Relaxed surfaces of ZnIn4NiAl4F30 (P-1)

Miller indices refer to the conventional cell with roughly a = 4.9 Å, b = 5.3 Å, c = 18.1 Å, alpha = 92.4°, beta = 97.9°, gamma = 90.0°. A slab's termination, or an adsorbate's site, needn't be the most stable one. Unless it was free, the lattice is the bulk crystal's, which may come from another functional.

A (11-1) slab (12 Al, 90 F, 12 In, 3 Ni and 3 Zn atoms), relaxed in r2SCAN+rVV10:
120
Lattice="7.2377 0 0 -2.2334 17.9634 0 0 0 24.8845" pbc="T T F"
F 0.733 2.931 7.178
F 4.564 6.501 7.224
F 1.21 10.106 7.214
F 5.175 13.885 7.202
F 1.471 17.154 7.349
F 4.099 1.558 8.196
F 5.773 3.903 8.257
F 0.746 5.227 8.304
F 2.445 7.583 8.305
F 4.67 8.866 8.291
F -0.886 11.218 8.293
F 1.336 12.485 8.262
F 2.993 14.86 8.271
F 5.203 16.186 8.403
F 1.866 0.426 8.501
Al 0.274 3.47 8.702
Al 4.165 7.143 8.729
Al 0.83 10.764 8.716
Al 4.74 14.471 8.721
In 3.913 3.523 8.939
In 0.569 7.154 8.933
In 4.479 10.794 8.934
In 1.146 14.404 8.921
Ni 1.313 17.943 8.885
Zn 4.976 17.96 9.043
F 4.128 12.78 9.247
F 6.893 1.853 9.268
F 3.549 5.5 9.325
F 0.211 9.129 9.332
F 2.526 10.427 9.346
F 3.01 17.535 9.28
F 1.979 3.154 9.359
F 5.856 6.793 9.37
F -0.797 14.089 9.366
F 0.741 16.384 9.541
F -0.036 4.098 10.444
F 0.525 11.391 10.441
F 3.369 0.738 10.519
F 3.849 7.748 10.46
F 4.383 14.955 10.478
F 4.607 3.16 10.816
F 1.205 6.75 10.842
F 5.117 10.362 10.83
F 1.776 14.034 10.829
F -1.641 17.458 10.878
F 0.891 1.817 11.828
F 5.867 0.678 11.919
F 2.512 4.203 11.886
F -0.838 7.867 11.902
F 1.424 9.07 11.935
F 3.079 11.478 11.888
F 5.335 12.662 11.923
F -0.29 15.105 11.895
F 4.752 5.419 11.962
F 1.955 16.346 11.979
Ni 0.28 0.26 12.442
Zn 3.898 0.26 12.442
In 0.55 3.839 12.439
Al 4.176 3.758 12.443
Al 0.826 7.447 12.443
In 4.447 7.413 12.448
Al 4.737 11.036 12.441
In 1.116 11.071 12.437
In 5.014 14.645 12.446
Al 1.387 14.725 12.442
F 3.609 2.138 12.905
F 4.14 9.414 12.949
F 0.812 13.065 12.923
F 5.854 3.379 12.989
F 0.229 5.822 12.961
F 2.484 7.006 12.997
F -0.836 10.617 12.983
F 3.052 14.281 12.999
F -0.303 17.806 12.965
F 4.672 16.666 13.056
F -0.033 1.026 14.007
F 4.359 11.734 14.043
F 3.788 4.449 14.056
F 0.446 8.122 14.055
F 0.957 15.323 14.069
F 1.18 3.529 14.406
F 5.038 7.093 14.443
F 1.714 10.735 14.425
F -1.638 14.386 14.441
F 2.194 17.746 14.365
F 4.823 2.1 15.344
F 6.36 4.395 15.519
F 3.037 8.056 15.538
F -0.293 11.69 15.514
F 3.585 15.33 15.526
F 2.554 0.949 15.605
F 1.435 5.704 15.637
F 5.352 9.354 15.552
F 2.015 12.984 15.56
F -1.33 16.63 15.617
Zn 0.587 0.524 15.841
In 1.65 14.96 15.946
Ni 4.251 0.541 15.999
In 4.418 4.079 15.963
In 1.085 7.69 15.951
In 4.995 11.33 15.952
Al 0.824 4.013 16.164
Al 4.733 7.72 16.169
Al 1.398 11.341 16.156
Al 5.29 15.014 16.182
F 5.93 0.095 16.383
F 0.36 2.298 16.482
F 2.571 3.624 16.614
F 4.228 5.999 16.622
F -0.788 7.265 16.592
F 0.893 9.618 16.593
F 3.118 10.9 16.58
F 4.818 13.257 16.581
F -0.209 14.581 16.628
F 1.465 16.926 16.688
F 4.092 1.33 17.535
F 0.389 4.599 17.682
F 4.353 8.378 17.671
F 0.999 11.983 17.661
F 4.83 15.553 17.706

A (1-10) slab (12 Al, 90 F, 12 In, 3 Ni and 3 Zn atoms), relaxed in r2SCAN+rVV10:
120
Lattice="7.2396 0 0 -2.2217 17.9625 0 0 0 24.87" pbc="T T F"
F 1.023 3.202 7.228
F 4.875 6.797 7.238
F 1.52 10.41 7.205
F 5.452 14.172 7.198
F 1.866 17.468 7.284
F 5.78 3.193 8.224
F -0.903 10.438 8.234
F 2.978 14.168 8.191
F 3.239 1.649 8.26
F 2.449 6.8 8.267
F 3.872 8.928 8.334
F 0.534 12.554 8.279
F -0.006 5.275 8.367
F 4.469 16.263 8.383
F -0.297 17.462 8.483
Al 0.306 3.501 8.728
Al 4.196 7.176 8.735
Al 0.845 10.8 8.699
Al 4.745 14.517 8.691
In 3.906 3.504 8.948
In 0.546 7.131 8.942
In 4.437 10.784 8.911
In 1.08 14.401 8.891
Ni 1.377 17.956 8.868
Zn 5.02 17.94 9.032
F 4.911 12.735 9.202
F 5.266 0.522 9.251
F 0.462 1.785 9.274
F 4.4 5.44 9.321
F 1.049 9.07 9.299
F 2.508 11.301 9.349
F 1.983 3.983 9.403
F 5.863 7.66 9.388
F -0.813 14.898 9.401
F 1.737 16.31 9.455
F 0.24 11.144 10.422
F 4.128 14.746 10.431
F 3.066 0.444 10.542
F -0.303 3.847 10.464
F 3.592 7.497 10.462
F 4.301 2.86 10.837
F 4.829 10.101 10.804
F 1.478 13.763 10.796
F 0.936 6.483 10.851
F -1.863 17.233 10.856
F 6.624 1.381 11.825
F 1.956 2.837 11.926
F 3.351 4.954 11.94
F 5.865 6.442 11.943
F -0.009 8.619 11.911
F 2.508 10.061 11.9
F 3.88 12.211 11.856
F -0.843 13.731 11.9
F 0.573 15.899 11.904
F 3.099 17.2 11.95
Al 4.174 10.519 12.414
In 0.558 10.559 12.418
In 4.432 14.133 12.404
Al 0.827 14.215 12.41
Zn 1.119 17.705 12.435
Ni 4.738 17.705 12.435
Al 3.632 3.232 12.46
In 0.027 3.314 12.466
Al 0.285 6.929 12.456
In 3.9 6.889 12.451
F 1.36 0.247 12.92
F 5.834 11.005 12.927
F 1.107 12.493 12.93
F 2.503 14.611 12.944
F 3.886 1.549 12.966
F 5.302 3.716 12.97
F 0.579 5.236 13.014
F 1.951 7.386 12.97
F 4.467 8.829 12.959
F 5.075 16.067 13.045
F 6.322 0.214 14.014
F 3.523 10.964 14.019
F 0.158 14.587 14.032
F 2.981 3.684 14.074
F -0.37 7.347 14.066
F 1.393 17.004 14.328
F 0.331 2.702 14.439
F 4.219 6.303 14.448
F 0.866 9.951 14.408
F 4.762 13.601 14.406
F 2.721 1.137 15.415
F 5.272 2.55 15.469
F 1.951 6.147 15.521
F 5.835 9.788 15.482
F 0.059 12.007 15.549
F 2.476 13.465 15.467
F 3.41 8.378 15.571
F 3.997 15.663 15.596
F -0.807 16.926 15.619
F -0.452 4.713 15.668
Zn 4.457 17.47 15.838
In 3.913 10.316 15.928
In 0.553 13.944 15.922
In 3.379 3.047 15.979
In 0.022 6.663 15.959
Ni 0.86 17.454 16.002
Al 0.263 10.272 16.135
Al 4.152 13.946 16.142
Al -0.287 2.931 16.179
Al 3.614 6.648 16.171
F 2.534 17.948 16.387
F -0.01 1.185 16.487
F 0.587 8.52 16.536
F 4.464 12.173 16.503
F 3.925 4.894 16.591
F 5.362 7.01 16.636
F 2.01 10.648 16.603
F -1.321 14.255 16.646
F 1.22 15.799 16.61
F 1.48 3.28 16.679
F -0.416 10.651 17.631
F 3.436 14.246 17.642
F 0.371 17.942 17.586
F 6.246 3.276 17.672
F 2.939 7.038 17.665

A (100) slab (12 Al, 90 F, 12 In, 3 Ni and 3 Zn atoms), relaxed in r2SCAN+rVV10 with the first 48 atoms held:
120
Lattice="5.3125 0 0 -0.7605 18.0834 0 0 0 28.9636" pbc="T T F"
F 1.859 7.141 11.499
Al 4.186 13.964 11.637
F 1.934 2.453 11.76
F 0.234 9.689 12.042
F 3.991 12.202 12.051
Zn 4.553 17.417 12.114
F 0.564 4.55 12.178
F 4.32 7.062 12.187
F 2.621 14.298 12.468
Al 0.368 2.788 12.591
F 2.696 9.611 12.729
F 0.16 1.062 12.98
In 0.752 6.401 13.089
F 1.339 11.718 13.107
F 0.932 16.725 13.094
F -0.233 14.187 13.184
F 4.129 3.19 13.431
Al 1.146 9.983 13.566
F 3.395 16.709 13.659
F 2.798 0.694 14.017
F 2.502 5.779 14.011
F 0.953 8.252 14.018
In 1.524 13.553 14.043
F 1.277 3.097 14.124
F -0.399 10.382 14.404
Ni 1.898 17.084 14.55
F 4.955 5.704 14.696
F 3.279 12.988 14.976
In 3.031 2.533 15.057
F 3.603 7.833 15.082
F 2.054 10.306 15.089
F 1.757 15.391 15.083
F 0.4 17.459 15.441
Al 3.41 6.102 15.534
F 0.427 12.896 15.669
F 4.789 1.898 15.916
F 3.217 4.367 15.993
In 3.804 9.684 16.01
F 2.864 17.444 16.006
F 4.396 15.023 16.12
F 1.86 6.475 16.371
Al 4.188 13.298 16.509
F 1.935 1.787 16.632
F 0.235 9.023 16.913
F 3.992 11.536 16.922
F 0.565 3.884 17.049
Zn 4.555 16.751 16.986
F 4.322 6.397 17.058
F 0.454 3.345 6.404
F 0.484 5.713 7.403
F -0.181 9.236 7.724
F 1.294 11.841 7.837
Al 0.023 3.891 7.894
F 2.188 9.233 7.853
F 2.735 14.774 7.886
F -0.043 14.379 8.188
In 0.804 7.471 8.379
F 0.512 17.107 8.385
F 3.821 4.555 8.459
F 4.609 2.392 8.594
F 3.092 17.4 8.591
Al 1.028 10.277 8.701
Zn 4.208 15.857 8.681
In 1.584 13.549 9.039
F 2.343 1.249 9.14
F 1.298 3.88 9.115
F 2.527 6.633 9.092
F -0.352 11.105 9.539
Ni 1.681 17.62 9.654
F 4.973 6.489 9.827
F 0.904 8.933 9.875
F 2.191 11.097 9.948
In 3.074 3.114 9.979
F 3.339 13.577 10.105
F 1.738 15.916 10.145
F 3.579 8.524 10.255
F 0.277 17.999 10.637
Al 3.407 6.747 10.658
F 0.462 13.535 10.801
F 3.197 4.997 10.996
F 2.803 18.04 10.985
F 4.724 2.574 11.104
In 3.804 10.349 11.123
F 4.356 15.664 11.05
F 2.606 13.602 17.342
Al 0.373 2.106 17.486
F 2.675 9.058 17.623
F 0.149 0.39 17.825
In 0.743 5.736 17.926
F 0.938 15.944 17.865
F -0.307 13.497 18.114
F 1.32 11.123 18.284
F 2.754 0.106 18.436
F 3.414 16.041 18.436
F 4.166 2.436 18.472
Al 1.142 9.323 18.506
F 2.448 4.994 18.853
F 1.036 7.555 18.858
F 1.293 2.375 19.013
In 1.496 13.112 18.978
Ni 1.899 16.617 19.222
F 3.763 6.993 19.373
F -0.384 9.613 19.38
F -0.144 5.022 19.69
In 2.981 1.635 20.006
F 3.151 12.383 20.048
F 1.791 14.936 19.987
F 0.451 17.124 20.019
F 2.126 9.41 20.078
Al 3.517 5.343 20.187
F 2.849 17.423 20.48
F 0.411 12.383 20.687
F 3.328 3.72 20.782
In 3.809 8.473 20.823
Al 4.18 12.105 21.394
F 3.061 6.34 21.516
F 2.295 1.389 21.776
F 3.964 10.468 21.777
F 0.065 7.995 21.852
F 3.857 13.106 22.631

A (1-10) slab (20 Al, 150 F, 20 In, 5 Ni and 5 Zn atoms), relaxed in r2SCAN+rVV10 with the first 70 atoms held:
200
Lattice="7.2396 0 0 -2.2217 17.9625 0 0 0 32.0677" pbc="T T F"
F 1.376 0.269 12.84
F 3.88 1.543 12.915
F 5.283 3.717 12.941
F 1.949 7.393 12.941
F 4.5 8.824 12.935
F 5.839 11.011 12.918
F 1.143 12.481 12.918
F 0.608 5.231 12.965
F 2.522 14.605 12.957
F 5.15 16.057 12.97
F 6.426 0.118 14.094
F 3.002 3.633 14.096
F -0.327 7.295 14.101
F 3.571 10.91 14.074
F 0.225 14.536 14.093
F 0.334 2.654 14.376
F 4.228 6.28 14.394
F 0.887 9.896 14.368
F 4.797 13.558 14.373
F 1.373 17.073 14.375
F 2.649 1.133 15.499
F 5.277 2.586 15.512
F 3.299 8.366 15.533
F 5.85 9.797 15.528
F -0.048 11.959 15.504
F 2.517 13.473 15.528
F -0.583 4.709 15.551
F 1.96 6.179 15.551
F 3.919 15.648 15.554
F -0.816 16.922 15.628
Al -0.286 2.98 16.037
In -0.002 6.637 16.041
Al 3.622 6.672 16.046
Al 0.278 10.261 16.022
In 3.901 10.296 16.027
In 0.549 13.872 16.015
Al 4.186 13.953 16.03
Ni 0.839 17.448 16.034
Zn 4.459 17.448 16.034
In 3.351 3.061 16.053
F 4.716 0.011 16.439
F -0.019 1.285 16.514
F 1.383 3.46 16.54
F 5.289 7.136 16.54
F 0.6 8.567 16.534
F 1.94 10.754 16.517
F 4.483 12.224 16.517
F 3.948 4.974 16.564
F -1.378 14.347 16.556
F 1.25 15.8 16.569
F 6.342 3.375 17.695
F 3.013 7.037 17.7
F -0.328 10.653 17.673
F 3.566 14.279 17.692
F 0.305 17.823 17.693
F 3.675 2.397 17.975
F 0.329 6.023 17.993
F 4.227 9.638 17.967
F 0.898 13.3 17.972
F 4.713 16.815 17.974
F 5.99 0.876 19.098
F 1.378 2.328 19.111
F 2.757 4.452 19.15
F 5.3 5.922 19.15
F -0.6 8.109 19.132
F 1.951 9.54 19.127
F 3.292 11.702 19.103
F -1.383 13.216 19.127
F 0.02 15.39 19.153
F 2.524 16.664 19.227
F 0.995 3.189 7.193
F 4.858 6.791 7.206
F 1.511 10.404 7.19
F 5.444 14.155 7.191
F 1.854 17.461 7.271
F 3.224 1.648 8.239
F 5.757 3.199 8.19
F 2.434 6.811 8.236
F -0.911 10.443 8.223
F 2.971 14.166 8.188
F -0.017 5.28 8.328
F 3.871 8.934 8.305
F 0.534 12.555 8.27
F 4.465 16.26 8.361
F -0.314 17.463 8.466
Al 0.284 3.505 8.691
Al 4.183 7.179 8.7
Al 0.838 10.799 8.683
Al 4.739 14.515 8.68
In 3.888 3.505 8.929
In 0.536 7.131 8.927
In 4.432 10.783 8.913
In 1.077 14.397 8.903
Ni 1.36 17.957 8.852
Zn 4.999 17.948 9.001
F 5.247 0.523 9.238
F 4.9 12.735 9.209
F 0.435 1.794 9.258
F 4.377 5.446 9.3
F 1.034 9.072 9.293
F 2.5 11.295 9.341
F 1.961 3.986 9.365
F 5.849 7.657 9.36
F -0.821 14.893 9.398
F 1.72 16.314 9.453
F -0.33 3.86 10.423
F 3.578 7.51 10.426
F 0.232 11.152 10.405
F 4.12 14.752 10.417
F 3.048 0.446 10.521
F 4.276 2.877 10.82
F 0.919 6.503 10.837
F 4.817 10.118 10.809
F 1.48 13.783 10.812
F -1.93 17.273 10.83
F 6.563 1.381 11.889
F 1.94 2.849 11.91
F 3.328 4.959 11.945
F 5.863 6.439 11.946
F -0.03 8.618 11.925
F 2.513 10.058 11.922
F 3.866 12.21 11.89
F -0.825 13.728 11.928
F 0.58 15.896 11.955
F 3.088 17.175 12.03
In 0.005 3.327 12.418
In 3.893 6.9 12.405
Al 4.177 10.518 12.442
In 0.556 10.561 12.391
In 4.44 14.138 12.379
Al 0.843 14.208 12.448
Zn 1.116 17.71 12.415
Al 3.612 3.234 12.457
Al 0.281 6.928 12.465
Ni 4.742 17.701 12.452
Al 3.057 2.725 19.619
Al -0.277 6.415 19.626
Al 3.619 10.005 19.603
Al 0.287 13.699 19.61
Ni 4.176 17.195 19.615
In 6.699 2.795 19.689
In 3.344 6.372 19.677
In 0.007 10.033 19.663
In 3.895 13.606 19.65
Zn 0.562 17.185 19.652
F -1.41 17.72 20.038
F 3.32 1.037 20.113
F 4.725 3.205 20.14
F 1.386 6.875 20.145
F 3.93 8.315 20.142
F 5.276 10.494 20.122
F 0.572 11.974 20.123
F 0.034 4.723 20.177
F 1.96 14.084 20.158
F 4.576 15.552 20.179
F 2.981 10.43 21.231
F -0.376 14.056 21.248
F 3.608 17.623 21.238
F 2.419 3.15 21.256
F 6.322 6.815 21.258
F 0.852 16.487 21.546
F 0.322 9.423 21.642
F 4.23 13.073 21.645
F -0.22 2.181 21.651
F 3.668 5.781 21.663
F 2.18 0.619 22.615
F 4.721 2.04 22.67
F 1.4 5.638 22.727
F 5.29 9.276 22.708
F 1.939 12.947 22.702
F 2.866 7.861 22.775
F -0.477 11.487 22.767
F 3.465 15.139 22.809
F -1.348 16.41 22.83
F 6.239 4.198 22.858
In 3.364 9.802 23.141
In 0.012 13.428 23.139
Zn 3.918 16.948 23.067
In 2.823 2.536 23.164
In -0.533 6.15 23.155
Ni 0.318 16.939 23.216
Al 6.4 2.418 23.388
Al 3.062 6.134 23.385
Al -0.283 9.754 23.368
Al 3.616 13.428 23.377
F 1.992 17.432 23.602
F 6.675 0.673 23.706
F 3.917 11.653 23.74
F 3.365 4.378 23.798
F 4.811 6.49 23.845
F 0.029 7.999 23.762
F 1.466 10.122 23.832
F 0.676 15.285 23.828
F 0.929 2.767 23.88
F 5.383 13.734 23.878
F -0.176 17.435 24.796
F 5.695 2.778 24.877
F 2.389 6.529 24.878
F -0.958 10.142 24.862
F 2.905 13.744 24.875

A (11-1) slab (20 Al, 150 F, 20 In, 5 Ni and 5 Zn atoms), relaxed in r2SCAN+rVV10 with the first 70 atoms held:
200
Lattice="7.2377 0 0 -2.2334 17.9634 0 0 0 32.0837" pbc="T T F"
F 3.591 2.126 12.874
F 0.212 5.822 12.938
F 4.136 9.413 12.928
F 0.815 13.067 12.905
F -0.29 17.762 12.883
F 5.842 3.349 12.966
F 2.483 6.976 12.96
F -0.83 10.589 12.955
F 3.066 14.252 12.961
F 4.667 16.656 13.017
F 0.042 0.933 14.077
F 3.828 4.391 14.102
F 0.493 8.067 14.103
F 4.412 11.683 14.09
F 1.034 15.281 14.115
F 1.19 3.463 14.369
F 5.05 7.061 14.395
F 1.732 10.677 14.382
F -1.604 14.353 14.382
F 2.183 17.811 14.407
F 4.795 2.088 15.467
F 6.396 4.492 15.524
F 3.055 8.155 15.529
F -0.259 11.768 15.525
F 2.013 12.922 15.546
F 3.62 15.395 15.518
F 2.514 0.982 15.601
F 1.409 5.677 15.579
F 5.326 9.331 15.556
F -1.367 16.618 15.61
Zn 0.559 0.52 16.042
Ni 4.178 0.52 16.042
Al 0.825 4.016 16.043
In 1.104 7.673 16.043
Al 4.721 7.708 16.044
Al 1.402 11.296 16.039
In 5.019 11.331 16.041
In 1.687 14.906 16.029
Al 5.297 14.988 16.041
In 4.436 4.099 16.055
F 5.842 0.059 16.483
F 0.252 2.386 16.474
F 4.11 6.083 16.538
F 0.797 9.673 16.528
F 4.713 13.327 16.505
F 2.502 3.609 16.566
F -0.856 7.236 16.559
F 3.068 10.849 16.555
F -0.273 14.512 16.56
F 1.327 16.916 16.617
F 3.94 1.194 17.676
F 0.489 4.651 17.702
F 4.391 8.327 17.702
F 1.073 11.943 17.689
F 4.932 15.541 17.715
F 1.077 0.107 18.007
F 5.089 3.723 17.969
F 1.71 7.321 17.994
F 5.63 10.937 17.981
F 2.294 14.613 17.981
F 1.456 2.349 19.066
F 3.056 4.752 19.123
F -0.285 8.415 19.129
F 3.639 12.028 19.124
F -1.327 13.182 19.146
F 0.281 15.655 19.117
F 6.412 1.242 19.2
F 5.308 5.937 19.179
F 1.986 9.591 19.155
F 2.532 16.878 19.209
F 0.732 2.938 7.166
F 4.574 6.514 7.199
F 1.235 10.132 7.195
F 5.194 13.904 7.17
F 1.465 17.148 7.348
F 4.096 1.566 8.18
F 5.766 3.912 8.239
F 2.996 14.867 8.239
F 0.737 5.241 8.286
F 2.441 7.588 8.277
F 4.663 8.881 8.267
F -0.883 11.225 8.271
F 1.334 12.508 8.252
F 5.201 16.205 8.371
F 1.866 0.438 8.49
Al 0.268 3.485 8.685
Al 4.163 7.155 8.7
Al 0.836 10.783 8.695
Al 4.746 14.488 8.683
In 3.912 3.53 8.935
In 0.57 7.164 8.928
In 4.484 10.804 8.926
In 1.152 14.429 8.912
Ni 1.311 17.954 8.877
Zn 7.205 0.016 9.018
F 4.141 12.795 9.217
F 6.888 1.871 9.258
F 3.552 5.513 9.303
F 0.22 9.146 9.31
F 2.528 10.454 9.346
F -0.794 14.116 9.349
F 3.008 17.548 9.273
F 1.973 3.175 9.351
F 5.851 6.818 9.358
F 0.743 16.402 9.55
F -0.047 4.114 10.423
F 3.837 7.764 10.428
F 0.518 11.407 10.419
F 4.38 14.969 10.439
F 3.374 0.758 10.503
F 4.588 3.18 10.815
F 1.185 6.768 10.838
F 5.103 10.378 10.826
F 1.771 14.064 10.822
F -1.691 17.495 10.859
F 0.893 1.821 11.863
F 2.503 4.219 11.914
F -0.839 7.888 11.925
F 1.424 9.067 11.948
F 3.085 11.499 11.917
F 5.345 12.656 11.933
F -0.274 15.125 11.916
F 5.86 0.71 11.994
F 4.745 5.414 11.977
F 1.974 16.355 12.014
Zn 3.897 0.266 12.429
In 0.529 3.843 12.414
In 4.435 7.417 12.405
In 1.111 11.074 12.403
In 5.016 14.648 12.392
Ni 0.283 0.257 12.459
Al 4.164 3.755 12.462
Al 0.822 7.448 12.463
Al 4.741 11.035 12.46
Al 1.4 14.728 12.46
Ni 0.835 0.784 19.625
Al 4.723 4.276 19.624
Al 1.382 7.969 19.624
Al 5.3 11.556 19.621
Al 1.959 15.249 19.621
Zn 4.459 0.775 19.655
In 1.106 4.356 19.692
In 5.011 7.93 19.681
In 1.688 11.587 19.679
In -1.644 15.161 19.67
F 2.496 0.331 20.09
F 4.149 2.649 20.07
F 4.698 9.937 20.136
F 1.377 13.59 20.107
F 6.397 3.879 20.167
F 0.778 6.348 20.15
F 3.038 7.505 20.167
F -0.276 11.116 20.159
F 3.62 14.785 20.169
F -2.008 17.183 20.221
F 0.576 1.51 21.224
F 4.937 12.236 21.246
F 4.352 4.94 21.261
F 1.019 8.626 21.258
F 1.535 15.824 21.269
F 4.982 0.283 21.58
F 1.743 4.035 21.645
F 5.605 7.597 21.665
F 2.285 11.24 21.656
F -1.068 14.89 21.661
F 5.379 2.602 22.534
F -0.321 4.888 22.735
F 3.595 8.55 22.738
F 0.271 12.186 22.726
F 4.15 15.829 22.733
F 3.114 1.457 22.81
F 5.903 9.858 22.774
F 2.571 13.491 22.781
F -0.766 17.133 22.826
F 1.981 6.209 22.867
Zn 1.151 1.025 23.065
In 2.211 15.474 23.148
Ni 4.812 1.05 23.207
In 4.97 4.576 23.172
In 1.639 8.2 23.158
In 5.553 11.84 23.156
Al 1.377 4.516 23.4
Al 5.287 8.222 23.389
Al 1.959 11.849 23.384
Al -1.383 15.52 23.398
F 6.49 0.602 23.594
F 0.922 2.799 23.713
F 3.126 4.137 23.845
F 4.789 6.496 23.832
F -0.232 7.779 23.813
F 1.46 10.123 23.817
F 3.681 11.416 23.807
F 5.386 13.764 23.798
F 0.357 15.092 23.845
F 2.027 17.438 23.904
F 4.658 1.856 24.735
F 0.929 5.101 24.914
F 4.888 8.872 24.888
F 1.549 12.49 24.885
F -1.847 16.066 24.918
